Relaxed structures: CdHgPCl

Biaxial strain was applied to CdHgPCl in the (010) plane. Positive strain is tensile. Indices refer to the conventional cell of the ordered crystal (Pmm2). On the tetragonal axes of the simpler crystal in which Cd and Hg aren't told apart, (010) is of the type {100}. The atoms and the rest of the lattice relaxed, so that the only stress is the imposed one.

CdHgPCl (Pmm2), relaxed in PBE (VASP):
{"group": "Pmm2", "cell": {"a": 4.505, "b": 4.521, "c": 5.799}, "sites": [["Cd", "1a", 0, 0, 0.4828], ["Cl", "1c", 0.5, 0, 0.2197], ["Hg", "1d", 0.5, 0.5, 0.8481], ["P", "1b", 0, 0.5, 0.6856]]}

CdHgPCl (Pmm2), -2.4% biaxial strain in the (010) plane, relaxed in PBE (VASP):
{"group": "Pmm2", "cell": {"a": 4.413, "b": 4.546, "c": 5.66}, "sites": [["Cd", "1a", 0, 0, 0.5224], ["Cl", "1b", 0, 0.5, 0.7825], ["Hg", "1d", 0.5, 0.5, 0.1499], ["P", "1c", 0.5, 0, 0.3091]]}

CdHgPCl (Pmm2), -1.2% biaxial strain in the (010) plane, relaxed in PBE (VASP):
{"group": "Pmm2", "cell": {"a": 4.467, "b": 4.524, "c": 5.73}, "sites": [["Cd", "1a", 0, 0, 0.5196], ["Cl", "1b", 0, 0.5, 0.7818], ["Hg", "1d", 0.5, 0.5, 0.1506], ["P", "1c", 0.5, 0, 0.3118]]}

CdHgPCl (Pmm2), +1.2% biaxial strain in the (010) plane, relaxed in PBE (VASP):
{"group": "Pmm2", "cell": {"a": 4.49, "b": 4.575, "c": 5.869}, "sites": [["Cd", "1a", 0, 0, 0.4849], ["Cl", "1c", 0.5, 0, 0.2223], ["Hg", "1d", 0.5, 0.5, 0.846], ["P", "1b", 0, 0.5, 0.683]]}

CdHgPCl (Pmm2), +2.4% biaxial strain in the (010) plane, relaxed in PBE (VASP):
{"group": "Pmm2", "cell": {"a": 4.478, "b": 4.63, "c": 5.939}, "sites": [["Cd", "1a", 0, 0, 0.4866], ["Cl", "1c", 0.5, 0, 0.226], ["Hg", "1d", 0.5, 0.5, 0.843], ["P", "1b", 0, 0.5, 0.6805]]}

CdHgPCl (Pmm2), +2.4% biaxial strain in the (010) plane, other dimensions held, relaxed in PBE (VASP):
{"group": "Pmm2", "cell": {"a": 4.505, "b": 4.63, "c": 5.939}, "sites": [["Cd", "1a", 0, 0, 0.4864], ["Cl", "1c", 0.5, 0, 0.2278], ["Hg", "1d", 0.5, 0.5, 0.8411], ["P", "1b", 0, 0.5, 0.6809]]}
